Relaxed structures from a DFT study of gaseous 1,2,4,5-C6H2F4; name: 1,2,4,5-tetrafluorobenzene

They can include metastable forms and fragments. An ion may have rearranged or come apart. Learned potentials proposed many of the starting structures.

The neutral form of the molecule with SMILES Fc1cc(F)c(F)cc1F (6 C, 4 F and 2 H atoms, singlet), relaxed in ωB97X-D3(BJ):
12
pbc="F F F"
F 0.927 -2.552 0.046
C 0.462 -1.298 0.023
C -0.901 -1.067 0.043
C -1.357 0.239 0.019
F -2.672 0.487 0.035
C -0.462 1.298 -0.023
F -0.927 2.553 -0.044
C 0.901 1.067 -0.042
C 1.357 -0.239 -0.02
F 2.671 -0.487 -0.04
H -1.599 -1.893 0.076
H 1.599 1.893 -0.074

The cation of the molecule with SMILES Fc1cc(F)c(F)cc1F (6 C, 4 F and 2 H atoms, charge +1, doublet), relaxed in ωB97X-D3(BJ):
12
pbc="F F F"
F 0.946 -2.499 0.043
C 0.435 -1.309 0.023
C -0.929 -1.112 0.048
C -1.365 0.196 0.026
F -2.626 0.489 0.047
C -0.435 1.309 -0.023
F -0.946 2.499 -0.042
C 0.929 1.112 -0.048
C 1.365 -0.196 -0.025
F 2.626 -0.489 -0.046
H -1.624 -1.943 0.083
H 1.624 1.943 -0.085

The anion of the molecule with SMILES Fc1cc(F)c(F)cc1F (6 C, 4 F and 2 H atoms, charge -1, doublet), relaxed in ωB97X-D3(BJ):
12
pbc="F F F"
F 0.969 -2.562 0.182
C 0.48 -1.287 0.041
C -0.928 -1.11 0.054
C -1.351 0.244 0.045
F -2.692 0.499 0.192
C -0.479 1.287 -0.001
F -0.962 2.569 0.099
C 0.928 1.11 -0.044
C 1.352 -0.243 -0.004
F 2.699 -0.492 0.094
H -1.598 -1.909 -0.248
H 1.584 1.894 -0.409

The neutral form of the molecule with SMILES Fc1[c]cc(F)c(F)c1 (6 C, 3 F and 2 H atoms, doublet), relaxed in ωB97X-D3(BJ):
11
pbc="F F F"
F 2.802 -0.571 0.127
C 1.474 -0.4 0.065
C 0.611 -1.46 0.016
C -0.753 -1.354 -0.047
C -1.274 -0.067 -0.061
F -2.597 0.127 -0.124
C -0.427 1.033 -0.011
F -0.958 2.262 -0.022
C 0.948 0.885 0.052
H -1.418 -2.209 -0.085
H 1.593 1.755 0.089

The cation of the molecule with SMILES Fc1[c]cc(F)c(F)c1 (6 C, 3 F and 2 H atoms, charge +1, triplet), relaxed in ωB97X-D3(BJ):
11
pbc="F F F"
F 2.718 -0.702 0.021
C 1.456 -0.425 0.009
C 0.512 -1.49 -0.037
C -0.834 -1.363 -0.054
C -1.281 -0.039 -0.021
F -2.54 0.253 -0.032
C -0.347 1.077 0.027
F -0.871 2.262 0.057
C 1.015 0.893 0.042
H -1.533 -2.192 -0.09
H 1.704 1.729 0.078

The anion of the molecule with SMILES Fc1[c]cc(F)c(F)c1 (6 C, 3 F and 2 H atoms, charge -1, singlet), relaxed in ωB97X-D3(BJ):
11
pbc="F F F"
F 2.8 -0.506 0.128
C 1.408 -0.428 0.066
C 0.675 -1.596 0.028
C -0.707 -1.34 -0.037
C -1.255 -0.064 -0.06
F -2.61 0.12 -0.126
C -0.436 1.048 -0.017
F -0.975 2.302 -0.041
C 0.935 0.88 0.049
H -1.427 -2.16 -0.074
H 1.593 1.743 0.083

The neutral form of the molecule with SMILES Fc1[c]c(F)c(F)cc1F (6 C, 4 F and 1 H atoms, doublet), relaxed in ωB97X-D3(BJ):
11
pbc="F F F"
F -2.326 -1.64 0.239
C -1.189 -0.951 0.135
C 0.042 -1.546 0.169
C 1.239 -0.893 0.067
F 2.412 -1.526 0.107
C 1.183 0.49 -0.083
F 2.323 1.182 -0.186
C -0.031 1.154 -0.126
C -1.208 0.433 -0.017
F -2.384 1.067 -0.06
H -0.061 2.23 -0.244

The cation of the molecule with SMILES Fc1[c]c(F)c(F)cc1F (6 C, 4 F and 1 H atoms, charge +1, singlet), relaxed in ωB97X-D3(BJ):
11
pbc="F F F"
F -2.169 -1.283 1.259
C -1.105 -0.816 0.693
C 0.027 -1.547 0.471
C 1.137 -1.029 -0.132
F 2.218 -1.698 -0.356
C 1.096 0.367 -0.549
F 2.16 0.835 -1.116
C -0.02 1.155 -0.352
C -1.111 0.576 0.263
F -2.194 1.247 0.488
H -0.038 2.191 -0.668

The anion of the molecule with SMILES Fc1[c]c(F)c(F)cc1F (6 C, 4 F and 1 H atoms, charge -1, singlet), relaxed in ωB97X-D3(BJ):
11
pbc="F F F"
F -2.476 -1.402 -0.02
C -1.202 -0.861 0
C -0.101 -1.677 0.079
C 1.089 -0.995 0.087
F 2.289 -1.682 0.164
C 1.204 0.385 0.022
F 2.426 0.998 0.035
C 0.071 1.179 -0.056
C -1.149 0.523 -0.065
F -2.288 1.274 -0.138
H 0.136 2.258 -0.107
